Relaxed surfaces of Ru2NbGe (I4/mmm)

Miller indices refer to the conventional cell with roughly a = 4.2 Å, c = 6.8 Å. A slab's termination, or an adsorbate's site, needn't be the most stable one. Unless it was free, the lattice is the bulk crystal's, which may come from another functional.

A (112) slab (4 Ge, 4 Nb and 8 Ru atoms), relaxed in RPBE:
16
Lattice="4.5494 0 0 0 5.9348 0 0 0 21.5278" pbc="T T F"
Ge 0.505 2.967 7.274
Nb 0.507 0 7.478
Ru 2.779 1.519 7.57
Ru 2.779 4.416 7.57
Ge 2.783 0 9.623
Ru 0.507 1.487 9.648
Nb 2.782 2.967 9.607
Ru 0.507 4.448 9.648
Nb 0.51 0 11.921
Ru 2.785 1.48 11.88
Ge 0.509 2.967 11.904
Ru 2.785 4.454 11.88
Ru 0.513 1.448 13.958
Nb 2.785 2.967 14.05
Ru 0.513 4.487 13.958
Ge 2.787 0 14.254

A (112) slab with C added as an adsorbate (1 C, 8 Ge, 8 Nb and 16 Ru atoms), relaxed in RPBE with the first 16 atoms held:
33
Lattice="4.5494 5.9348 0 -4.5494 5.9348 0 0 0 21.5278" pbc="T T F"
Ge 0.505 2.967 6.024
Ge 0.505 8.902 6.024
Nb -4.043 5.935 6.228
Nb 0.507 5.935 6.228
Ru -1.771 4.416 6.32
Ru 2.779 4.416 6.32
Ru -1.771 7.454 6.32
Ru 2.779 7.454 6.32
Ru 0.507 1.487 8.398
Nb -1.767 2.967 8.357
Ru 0.507 4.448 8.398
Ge -1.766 5.935 8.373
Ge 2.783 5.935 8.373
Ru 0.507 7.422 8.398
Nb -1.767 8.902 8.357
Ru 0.507 10.383 8.398
Ge 0.513 2.967 10.582
Nb -4.036 5.875 10.6
Nb 0.513 5.994 10.6
Ru -1.708 4.445 10.662
Ru 2.736 4.445 10.662
Ru -1.813 7.425 10.662
Ru 2.841 7.425 10.662
Ge 0.511 8.902 10.668
Ru 0.517 1.524 12.721
Ru 0.517 4.411 12.721
Ru 0.518 7.369 12.685
Ru 0.518 10.435 12.685
Nb -1.775 2.967 12.938
Ge -1.757 5.936 12.931
Ge 2.792 5.934 12.931
Nb -1.742 8.902 12.941
C 0.514 2.967 13.98

A (112) slab with O added as an adsorbate (8 Ge, 8 Nb, 1 O and 16 Ru atoms), relaxed in RPBE with the first 16 atoms held:
33
Lattice="4.5494 5.9348 0 -4.5494 5.9348 0 0 0 21.5278" pbc="T T F"
Ge 0.505 2.967 6.024
Ge 0.505 8.902 6.024
Nb -4.043 5.935 6.228
Nb 0.507 5.935 6.228
Ru -1.771 4.416 6.32
Ru 2.779 4.416 6.32
Ru -1.771 7.454 6.32
Ru 2.779 7.454 6.32
Ru 0.507 1.487 8.398
Nb -1.767 2.967 8.357
Ru 0.507 4.448 8.398
Ge -1.766 5.935 8.373
Ge 2.783 5.935 8.373
Ru 0.507 7.422 8.398
Nb -1.767 8.902 8.357
Ru 0.507 10.383 8.398
Ru -1.767 4.43 10.631
Ru 2.783 4.478 10.559
Ru -1.767 7.392 10.559
Ru 2.782 7.44 10.631
Ge 0.591 2.967 10.656
Nb -4.042 5.935 10.66
Nb 0.507 5.935 10.66
Ge 0.424 8.902 10.656
Ru 0.502 1.45 12.679
Ru 0.502 4.484 12.679
Ru 0.514 7.386 12.68
Ru 0.514 10.419 12.68
Nb -1.767 2.967 12.8
Ge -1.766 5.926 12.921
Ge 2.783 5.944 12.921
Nb -1.768 8.902 13.283
O -1.77 8.902 15.011

A (112) slab with O added as an adsorbate (8 Ge, 8 Nb, 1 O and 16 Ru atoms), relaxed in RPBE with the first 16 atoms held:
33
Lattice="4.5494 5.9348 0 -4.5494 5.9348 0 0 0 21.5278" pbc="T T F"
Ge 0.505 2.967 6.024
Ge 0.505 8.902 6.024
Nb -4.043 5.935 6.228
Nb 0.507 5.935 6.228
Ru -1.771 4.416 6.32
Ru 2.779 4.416 6.32
Ru -1.771 7.454 6.32
Ru 2.779 7.454 6.32
Ru 0.507 1.487 8.398
Nb -1.767 2.967 8.357
Ru 0.507 4.448 8.398
Ge -1.766 5.935 8.373
Ge 2.783 5.935 8.373
Ru 0.507 7.422 8.398
Nb -1.767 8.902 8.357
Ru 0.507 10.383 8.398
Ge 0.552 2.981 10.634
Ru -1.752 4.448 10.622
Nb -4.039 5.936 10.629
Ru -1.746 7.399 10.567
Ru 2.775 7.439 10.603
Ru 2.782 4.459 10.652
Nb 0.512 5.919 10.715
Ge 0.465 8.885 10.655
Ru 0.545 1.423 12.617
Ru 0.537 7.332 12.714
Ru 0.511 10.396 12.679
Nb -1.801 3.005 12.824
Ru 0.339 4.325 12.78
Ge 2.872 6.045 12.874
Ge -1.779 5.937 12.953
Nb -1.764 8.905 12.994
O 1.748 3.704 14.312

A (112) slab (8 Ge, 8 Nb and 16 Ru atoms), relaxed in RPBE with the first 16 atoms held:
32
Lattice="4.5494 5.9348 0 -4.5494 5.9348 0 0 0 21.5278" pbc="T T F"
Ge 0.505 2.967 6.024
Ge 0.505 8.902 6.024
Nb -4.043 5.935 6.228
Nb 0.507 5.935 6.228
Ru -1.771 4.416 6.32
Ru 2.779 4.416 6.32
Ru -1.771 7.454 6.32
Ru 2.779 7.454 6.32
Ru 0.507 1.487 8.398
Nb -1.767 2.967 8.357
Ru 0.507 4.448 8.398
Ge -1.766 5.935 8.373
Ge 2.783 5.935 8.373
Ru 0.507 7.422 8.398
Nb -1.767 8.902 8.357
Ru 0.507 10.383 8.398
Ru -1.767 4.455 10.63
Ru 2.783 4.455 10.63
Ru -1.767 7.415 10.63
Ru 2.783 7.415 10.63
Ge 0.507 2.967 10.655
Nb -4.042 5.935 10.669
Nb 0.508 5.935 10.669
Ge 0.508 8.902 10.655
Ru 0.508 1.448 12.708
Ru 0.508 4.487 12.708
Ru 0.508 7.383 12.708
Ru 0.508 10.421 12.708
Nb -1.767 2.967 12.797
Nb -1.767 8.902 12.797
Ge -1.767 5.934 13.001
Ge 2.783 5.935 13.001
